Relaxed structures: CsMnCl3

In CsMnCl3, one Mn atom in 8 was replaced by Fe, Sr or Bi. All runs used one cell of 40 atoms, in which the atoms and the lattice relaxed.

CsMnCl3 (Pm-3m), spin-polarized, relaxed in r2SCAN:
{"group": "Pm-3m", "cell": {"a": 5.097}, "sites": [["Cl", "3c", 0, 0.5, 0.5], ["Cs", "1a", 0, 0, 0], ["Mn", "1b", 0.5, 0.5, 0.5]]}

CsMnCl3 (Pm-3m), spin-polarized, relaxed in r2SCAN+rVV10:
{"group": "Pm-3m", "cell": {"a": 5.057}, "sites": [["Cl", "3c", 0, 0.5, 0.5], ["Cs", "1a", 0, 0, 0], ["Mn", "1b", 0.5, 0.5, 0.5]]}

Fe substituting for Mn in CsMnCl3 (Pm-3m), 1 in 8, spin-polarized, relaxed in r2SCAN:
{"group": "Pm-3m", "cell": {"a": 10.171}, "sites": [["Cl", "6e", 0, 0, 0.2466], ["Cl", "6f", 0.2497, 0.5, 0.5], ["Cl", "12h", 0, 0.2494, 0.5], ["Cs", "8g", 0.2492, 0.2492, 0.2492], ["Fe", "1a", 0, 0, 0], ["Mn", "1b", 0.5, 0.5, 0.5], ["Mn", "3c", 0, 0.5, 0.5], ["Mn", "3d", 0, 0, 0.5]]}

Fe substituting for Mn in CsMnCl3 (Pm-3m), 1 in 8, spin-polarized, relaxed in PBEsol:
{"group": "Pm-3m", "cell": {"a": 9.987}, "sites": [["Cl", "6e", 0, 0, 0.2475], ["Cl", "6f", 0.2498, 0.5, 0.5], ["Cl", "12h", 0, 0.2495, 0.5], ["Cs", "8g", 0.2492, 0.2492, 0.2492], ["Fe", "1a", 0, 0, 0], ["Mn", "1b", 0.5, 0.5, 0.5], ["Mn", "3c", 0, 0.5, 0.5], ["Mn", "3d", 0, 0, 0.5]]}

Fe substituting for Mn in CsMnCl3 (Pm-3m), 1 in 8, spin-polarized, relaxed in r2SCAN+rVV10:
{"group": "Pm-3m", "cell": {"a": 10.093}, "sites": [["Cl", "6e", 0, 0, 0.2472], ["Cl", "6f", 0.2498, 0.5, 0.5], ["Cl", "12h", 0, 0.2496, 0.5], ["Cs", "8g", 0.2493, 0.2493, 0.2493], ["Fe", "1a", 0, 0, 0], ["Mn", "1b", 0.5, 0.5, 0.5], ["Mn", "3c", 0, 0.5, 0.5], ["Mn", "3d", 0, 0, 0.5]]}

Sr substituting for Mn in CsMnCl3 (Pm-3m), 1 in 8, spin-polarized, relaxed in r2SCAN:
{"group": "Pm-3m", "cell": {"a": 10.347}, "sites": [["Cl", "6e", 0, 0, 0.2682], ["Cl", "6f", 0.2519, 0.5, 0.5], ["Cl", "12h", 0, 0.2538, 0.5], ["Cs", "8g", 0.2545, 0.2545, 0.2545], ["Mn", "1b", 0.5, 0.5, 0.5], ["Mn", "3c", 0, 0.5, 0.5], ["Mn", "3d", 0, 0, 0.5], ["Sr", "1a", 0, 0, 0]]}

Sr substituting for Mn in CsMnCl3 (Pm-3m), 1 in 8, spin-polarized, relaxed in PBEsol:
{"group": "Pm-3m", "cell": {"a": 10.176}, "sites": [["Cl", "6e", 0, 0, 0.269], ["Cl", "6f", 0.2521, 0.5, 0.5], ["Cl", "12h", 0, 0.2542, 0.5], ["Cs", "8g", 0.2551, 0.2551, 0.2551], ["Mn", "1b", 0.5, 0.5, 0.5], ["Mn", "3c", 0, 0.5, 0.5], ["Mn", "3d", 0, 0, 0.5], ["Sr", "1a", 0, 0, 0]]}

Sr substituting for Mn in CsMnCl3 (Pm-3m), 1 in 8, spin-polarized, relaxed in r2SCAN+rVV10:
{"group": "Pm-3m", "cell": {"a": 10.264}, "sites": [["Cl", "6e", 0, 0, 0.2678], ["Cl", "6f", 0.2517, 0.5, 0.5], ["Cl", "12h", 0, 0.2535, 0.5], ["Cs", "8g", 0.2542, 0.2542, 0.2542], ["Mn", "1b", 0.5, 0.5, 0.5], ["Mn", "3c", 0, 0.5, 0.5], ["Mn", "3d", 0, 0, 0.5], ["Sr", "1a", 0, 0, 0]]}

Sr substituting for Mn in CsMnCl3 (Pm-3m), 1 in 8, spin-polarized, relaxed in HSE06:
{"group": "Pm-3m", "cell": {"a": 10.42}, "sites": [["Cl", "6e", 0, 0, 0.2678], ["Cl", "6f", 0.2522, 0.5, 0.5], ["Cl", "12h", 0, 0.2539, 0.5], ["Cs", "8g", 0.255, 0.255, 0.255], ["Mn", "1b", 0.5, 0.5, 0.5], ["Mn", "3c", 0, 0.5, 0.5], ["Mn", "3d", 0, 0, 0.5], ["Sr", "1a", 0, 0, 0]]}

Bi substituting for Mn in CsMnCl3 (Pm-3m), 1 in 8, spin-polarized, relaxed in r2SCAN:
{"group": "Pm-3m", "cell": {"a": 10.34}, "sites": [["Bi", "1a", 0, 0, 0], ["Cl", "6e", 0, 0, 0.2679], ["Cl", "6f", 0.2517, 0.5, 0.5], ["Cl", "12h", 0, 0.2532, 0.5], ["Cs", "8g", 0.2539, 0.2539, 0.2539], ["Mn", "1b", 0.5, 0.5, 0.5], ["Mn", "3c", 0, 0.5, 0.5], ["Mn", "3d", 0, 0, 0.5]]}

Bi substituting for Mn in CsMnCl3 (Pm-3m), 1 in 8, spin-polarized, relaxed in PBEsol:
{"group": "Pm-3m", "cell": {"a": 10.164}, "sites": [["Bi", "1a", 0, 0, 0], ["Cl", "6e", 0, 0, 0.2683], ["Cl", "6f", 0.2518, 0.5, 0.5], ["Cl", "12h", 0, 0.2532, 0.5], ["Cs", "8g", 0.2544, 0.2544, 0.2544], ["Mn", "1b", 0.5, 0.5, 0.5], ["Mn", "3c", 0, 0.5, 0.5], ["Mn", "3d", 0, 0, 0.5]]}

Bi substituting for Mn in CsMnCl3 (Pm-3m), 1 in 8, spin-polarized, relaxed in r2SCAN+rVV10:
{"group": "Pm-3m", "cell": {"a": 10.257}, "sites": [["Bi", "1a", 0, 0, 0], ["Cl", "6e", 0, 0, 0.2677], ["Cl", "6f", 0.2515, 0.5, 0.5], ["Cl", "12h", 0, 0.253, 0.5], ["Cs", "8g", 0.2535, 0.2535, 0.2535], ["Mn", "1b", 0.5, 0.5, 0.5], ["Mn", "3c", 0, 0.5, 0.5], ["Mn", "3d", 0, 0, 0.5]]}
